Relaxed surfaces of Ni3Mg8Mn2O13 (P1)

Miller indices refer to the conventional cell with roughly a = 5.2 Å, b = 5.2 Å, c = 9.5 Å, alpha = 79.5°, beta = 90.0°, gamma = 80.4°. A slab's termination, or an adsorbate's site, needn't be the most stable one. Unless it was free, the lattice is the bulk crystal's, which may come from another functional.

A (21-2) slab (40 Mg, 10 Mn, 15 Ni and 65 O atoms, net moment 10 μB), relaxed in r2SCAN+U with the first 26 atoms held:
130
Lattice="10.7998 0 0 -0.0161 10.8138 0 0 0 22.9171" pbc="T T F"
Ni 8.735 0.411 11.45
O 6.659 0.812 11.448
Mg 4.578 1.224 11.44
Ni 0.417 2.058 11.442
O 9.138 2.495 11.398
O 5.035 3.252 11.448
O 0.772 4.175 11.405
O 4.149 9.984 11.448
Mg 2.077 10.387 11.443
O 2.49 1.598 11.458
Mg 7.068 2.867 11.451
Mn 2.909 3.735 11.456
Mg 9.558 4.582 11.462
O 7.543 4.969 11.517
Mn 5.405 5.4 11.456
O 3.281 5.893 11.476
Mg 1.252 6.273 11.482
O 9.981 6.663 11.519
Ni 7.896 7.082 11.48
O 5.82 7.548 11.472
Mg 3.724 7.93 11.485
O 1.65 8.34 11.477
Mg 10.376 8.736 11.454
O 8.309 9.152 11.462
Mg 6.234 9.584 11.483
O -0.004 10.801 11.459
Mn 1.224 6.23 7.146
O 9.906 6.68 7.133
O 10.797 0.026 7.233
O 2.505 1.66 7.208
O 9.127 2.484 7.246
O 5.008 3.301 7.22
O 0.813 4.098 7.22
O 7.479 4.983 7.155
Mg 5.412 5.363 7.239
O 3.356 5.755 7.171
Mg 7.882 7.1 7.23
O 5.859 7.48 7.223
Mn 3.745 7.912 7.151
O 1.612 8.39 7.208
O 8.304 9.172 7.246
O 4.16 10.031 7.241
Mg 8.707 0.417 7.266
O 6.66 0.824 7.254
Mg 4.606 1.251 7.286
Mg 0.413 2.068 7.265
Ni 7.074 2.9 7.286
Mg 2.92 3.704 7.257
Ni 9.533 4.548 7.26
Mg 10.371 8.784 7.279
Ni 6.236 9.573 7.304
Mg 2.062 10.432 7.292
O 8.731 0.413 9.347
Mg 6.657 0.818 9.342
Ni 2.504 1.657 9.333
O 0.426 2.062 9.344
Mg 9.145 2.469 9.336
Ni 4.982 3.307 9.327
O 2.907 3.747 9.29
Mg 0.838 4.128 9.325
O 9.599 4.505 9.335
Mn 7.47 4.996 9.334
O 5.336 5.432 9.287
Mg 3.317 5.844 9.312
Mn 9.974 6.65 9.313
O 7.842 7.147 9.349
Mg 5.807 7.518 9.343
Ni 1.664 8.323 9.338
Mg 4.137 9.975 9.336
Mg 0.016 0.017 9.365
O 4.578 1.231 9.356
O 7.056 2.848 9.356
O 1.302 6.222 9.365
O 3.743 7.91 9.371
O 10.383 8.794 9.356
Mg 8.29 9.175 9.363
O 6.216 9.581 9.367
O 2.074 10.397 9.353
O 4.576 1.248 13.548
O 10.383 8.741 13.547
O 8.727 0.354 13.572
Ni 6.65 0.818 13.585
Mg 2.514 1.621 13.591
O 0.475 2.003 13.574
Mn 9.14 2.485 13.598
O 7.014 2.924 13.558
Mg 5.003 3.32 13.611
O 2.981 3.714 13.636
Mn 0.846 4.147 13.582
O 9.516 4.64 13.586
Mg 7.483 5.012 13.603
O 5.414 5.412 13.63
Ni 3.327 5.833 13.601
O 1.255 6.298 13.575
Mg 9.959 6.681 13.589
O 7.884 7.088 13.578
Mg 5.81 7.488 13.571
O 3.743 7.907 13.565
Mg 1.67 8.336 13.585
Mg 8.308 9.141 13.558
O 6.231 9.558 13.565
Ni 4.156 9.986 13.573
O 2.076 10.385 13.558
Mg -0.004 10.797 13.559
Mg 3.726 7.908 15.631
Ni 10.393 8.74 15.612
Mg 6.227 9.539 15.622
Ni 2.052 10.381 15.623
Mg 8.752 0.356 15.658
O 6.704 0.755 15.719
O 2.457 1.666 15.701
Mg 0.437 2.065 15.691
O 4.963 3.393 15.749
Mg 2.913 3.774 15.684
Ni 9.577 4.586 15.658
O 7.508 5.046 15.706
Mg 5.393 5.447 15.674
O 3.309 5.852 15.719
Mg 1.231 6.257 15.655
O 9.984 6.665 15.672
Mg 7.925 7.086 15.665
O 5.816 7.496 15.69
O 1.652 8.328 15.668
O 8.315 9.13 15.675
O 4.135 9.931 15.688
O -0.006 10.796 15.661
Mn 4.57 1.23 15.758
O 9.21 2.464 15.788
Mn 7.091 2.912 15.778
O 0.841 4.17 15.773

A (114) slab (40 Mg, 10 Mn, 15 Ni and 65 O atoms, net moment 10 μB), relaxed in r2SCAN+U with the first 26 atoms held:
130
Lattice="6.7034 0 0 1.3642 17.4119 0 0 0 22.9274" pbc="T T F"
Mg 4.666 7.356 11.442
O 5.357 9.366 11.442
Mg 3.35 10.027 11.437
O 1.332 10.712 11.4
Ni 6.015 11.376 11.45
Mg 1.998 12.713 11.427
O 6.745 13.371 11.401
O 6.626 0.041 11.526
Mg 4.662 0.692 11.505
O 2.684 1.407 11.463
Ni 0.655 2.036 11.484
O 5.339 2.692 11.527
Mg 3.332 3.38 11.485
O 1.317 4.043 11.48
Ni 6.014 4.709 11.465
O 4 5.37 11.474
Mg 1.992 6.056 11.471
O 6.691 6.719 11.459
O 2.662 8.046 11.458
Mg 7.367 8.721 11.461
O 3.985 12.011 11.451
Mn 4.683 14.079 11.468
O 2.595 14.71 11.47
Mg 7.369 15.412 11.455
O 5.438 16.114 11.458
Mn 3.352 16.756 11.471
O 5.379 2.66 7.146
O 2.64 1.292 7.218
Mg 0.637 1.99 7.229
Mn 3.335 3.353 7.163
O 1.261 4.007 7.214
O 4.079 5.412 7.209
Mn 2.006 6.071 7.182
O 6.664 6.75 7.247
O 2.7 8.112 7.226
O 4.001 12.052 7.228
O 6.699 13.385 7.221
Mg 4.689 14.028 7.244
O 2.671 14.723 7.188
O 5.37 16.049 7.207
Mg 3.373 16.713 7.237
O 8.041 17.402 7.151
Ni 4.662 0.647 7.265
Mg 6.025 4.722 7.267
Mg 4.701 7.412 7.3
Ni 7.36 8.745 7.299
O 5.359 9.401 7.264
Mg 3.348 10.072 7.28
O 1.327 10.726 7.251
Ni 6.024 11.385 7.282
Mg 1.985 12.729 7.267
Mg 7.369 15.408 7.251
Mn 6.682 0.01 9.342
Mg 2.659 1.357 9.331
O 0.723 2.052 9.342
Mn 5.34 2.699 9.336
O 6.046 4.761 9.347
Ni 4.008 5.387 9.344
Ni 2.675 8.054 9.339
Mg 1.327 10.701 9.331
O 6.019 11.39 9.349
Mg 4.016 12.065 9.339
O 2.008 12.71 9.335
Mg 6.708 13.37 9.324
O 4.69 14.052 9.293
Ni 2.668 14.717 9.313
O 7.342 15.354 9.339
Mg 5.355 16.054 9.313
O 3.4 16.713 9.292
O 4.589 0.643 9.353
O 3.286 3.388 9.38
Mg 1.331 4.046 9.36
O 1.997 6.046 9.384
Mg 6.703 6.728 9.356
O 4.687 7.393 9.364
O 7.358 8.718 9.361
Mg 5.348 9.403 9.353
O 3.349 10.064 9.353
O 4.675 7.36 13.542
O 3.383 10.024 13.548
Mg 6.677 0.041 13.598
O 4.663 0.698 13.588
Ni 2.657 1.365 13.598
O 0.641 2.028 13.583
Mg 5.332 2.708 13.583
O 3.33 3.374 13.568
Mg 1.311 4.007 13.561
O 6.007 4.699 13.569
Mg 4.004 5.379 13.581
O 1.988 6.015 13.559
Mg 6.684 6.681 13.565
Ni 2.662 8.025 13.588
O 7.328 8.658 13.57
Mg 5.33 9.358 13.571
Mn 1.333 10.724 13.602
O 5.947 11.359 13.587
Mg 4.013 12.056 13.588
O 2.081 12.769 13.576
Mn 6.694 13.411 13.592
O 4.635 14.109 13.636
Mg 2.673 14.762 13.616
O 7.395 15.477 13.579
Ni 5.363 16.107 13.607
O 3.344 16.763 13.635
Mg 4.663 0.665 15.647
Mg 3.339 3.337 15.639
Ni 6.009 4.672 15.63
Mg 1.962 5.992 15.634
Mg 7.349 8.689 15.65
O 6.674 0.038 15.699
O 2.656 1.357 15.727
Mg 0.642 2.043 15.658
O 5.338 2.682 15.677
O 1.314 4.01 15.67
O 3.973 5.309 15.682
O 6.708 6.662 15.679
O 2.589 8.002 15.72
O 5.407 9.405 15.716
Mg 6.032 11.416 15.697
O 4.038 12.125 15.71
Ni 2.012 12.774 15.668
Mg 4.689 14.114 15.689
O 2.666 14.774 15.711
Ni 7.376 15.436 15.658
O 5.358 16.098 15.719
Mg 3.331 16.782 15.672
Mn 4.665 7.348 15.758
Mn 3.333 10.064 15.767
O 1.29 10.755 15.786
O 6.709 13.425 15.771

A (1-20) slab (40 Mg, 10 Mn, 15 Ni and 65 O atoms, net moment 10 μB), relaxed in r2SCAN+U with the first 26 atoms held:
130
Lattice="9.4804 0 0 -0.953 12.3192 0 0 0 22.9256" pbc="T T F"
O 7.562 0.933 11.449
O -0.06 4.742 11.405
Mg 7.552 5.666 11.443
O 0.968 11.413 11.397
Mg 2.89 0.927 11.472
O 0.933 1.831 11.528
Mg 5.707 1.897 11.469
O 3.854 2.806 11.465
Ni 8.515 2.821 11.463
Mn 1.908 3.781 11.46
O 6.634 3.781 11.466
Ni 4.749 4.737 11.465
O 2.874 5.732 11.455
Mg 0.942 6.626 11.462
O 5.692 6.636 11.461
O 8.496 7.524 11.471
Mg 3.822 7.58 11.467
O 1.959 8.502 11.521
Mg 6.638 8.526 11.456
Mn 0.007 9.468 11.466
O 4.751 9.462 11.466
Ni 2.871 10.421 11.461
O 7.523 10.431 11.456
Mg 5.659 11.351 11.465
O 3.812 12.313 11.47
Mg 8.49 12.306 11.46
O 0.896 1.913 7.132
O 1.922 8.574 7.129
Mn 2.852 0.945 7.153
Mg 8.491 2.821 7.247
O 3.812 2.878 7.217
Mg 1.889 3.799 7.244
O 6.625 3.783 7.241
O -0.035 4.703 7.216
O 2.895 5.668 7.226
Mn 0.962 6.648 7.163
O 5.699 6.622 7.246
O 8.48 7.603 7.208
Mg -0.047 9.494 7.241
O 4.747 9.463 7.242
O 7.553 10.427 7.227
O 0.927 11.334 7.238
O 3.845 12.289 7.22
O 7.585 0.945 7.265
Ni 5.693 1.895 7.3
Mg 4.761 4.733 7.27
Mg 7.582 5.687 7.282
Ni 3.819 7.569 7.282
Mg 6.599 8.517 7.293
Mg 2.879 10.401 7.26
Mg 5.709 11.386 7.28
Ni 8.514 12.308 7.29
Mg 4.761 0 9.338
Mn 0.967 1.897 9.331
Ni 3.809 2.839 9.335
O 8.478 2.856 9.348
O 1.916 3.842 9.281
Mg -0.033 4.737 9.331
Mg 2.874 5.672 9.337
O 7.561 5.673 9.346
Ni 8.522 7.565 9.336
Mn 1.893 8.523 9.325
O -0.059 9.494 9.288
Ni 4.741 9.481 9.348
Mg 7.55 10.407 9.337
O 2.864 10.471 9.34
Mg 0.947 11.377 9.328
O 2.903 0.923 9.376
Mg 7.589 0.949 9.353
O 5.697 1.883 9.361
Mg 6.608 3.774 9.357
O 4.752 4.734 9.359
O 0.934 6.579 9.383
Mg 5.702 6.633 9.355
O 3.846 7.543 9.351
O 6.633 8.523 9.365
O 5.686 11.377 9.36
O 8.499 12.267 9.36
O 9.429 -0.001 13.55
O 0.966 6.665 13.542
Mg 7.567 0.925 13.572
O 2.872 0.989 13.572
Mg 0.938 1.875 13.596
O 5.7 1.897 13.564
Mg 3.824 2.842 13.584
O 8.506 2.784 13.586
O 1.958 3.749 13.636
Mg 6.647 3.783 13.566
Mn 0.021 4.727 13.601
O 4.753 4.723 13.567
Ni 2.864 5.677 13.587
O 7.531 5.694 13.564
Mg 5.663 6.612 13.569
O 3.812 7.572 13.575
Mg 8.504 7.561 13.594
Mg 1.928 8.497 13.601
O 6.62 8.51 13.558
O -0.021 9.402 13.645
Mg 4.757 9.477 13.577
O 2.898 10.382 13.575
Ni 7.572 10.401 13.592
Mn 0.947 11.351 13.595
O 5.687 11.361 13.569
Ni 3.798 12.311 13.578
Ni 2.871 0.937 15.639
Mg 5.662 1.872 15.64
Ni 7.572 5.666 15.637
Ni 3.802 7.579 15.631
Mg 6.604 8.492 15.646
Mg 5.694 11.359 15.632
O 7.532 0.953 15.71
O 0.973 1.909 15.688
O 3.823 2.829 15.702
Mg 8.499 2.835 15.676
Mg 1.942 3.746 15.683
O 6.631 3.789 15.671
Mg 4.772 4.749 15.651
O 2.902 5.65 15.705
O 5.681 6.623 15.667
O 8.481 7.565 15.699
O 1.921 8.549 15.699
Mg -0.016 9.449 15.68
O 4.749 9.47 15.682
Mg 2.873 10.415 15.669
O 7.559 10.367 15.72
O 3.794 12.302 15.684
O -0.012 4.667 15.798
Mn 0.956 6.603 15.768
O 0.999 11.329 15.791
Mn -0.936 12.305 15.767
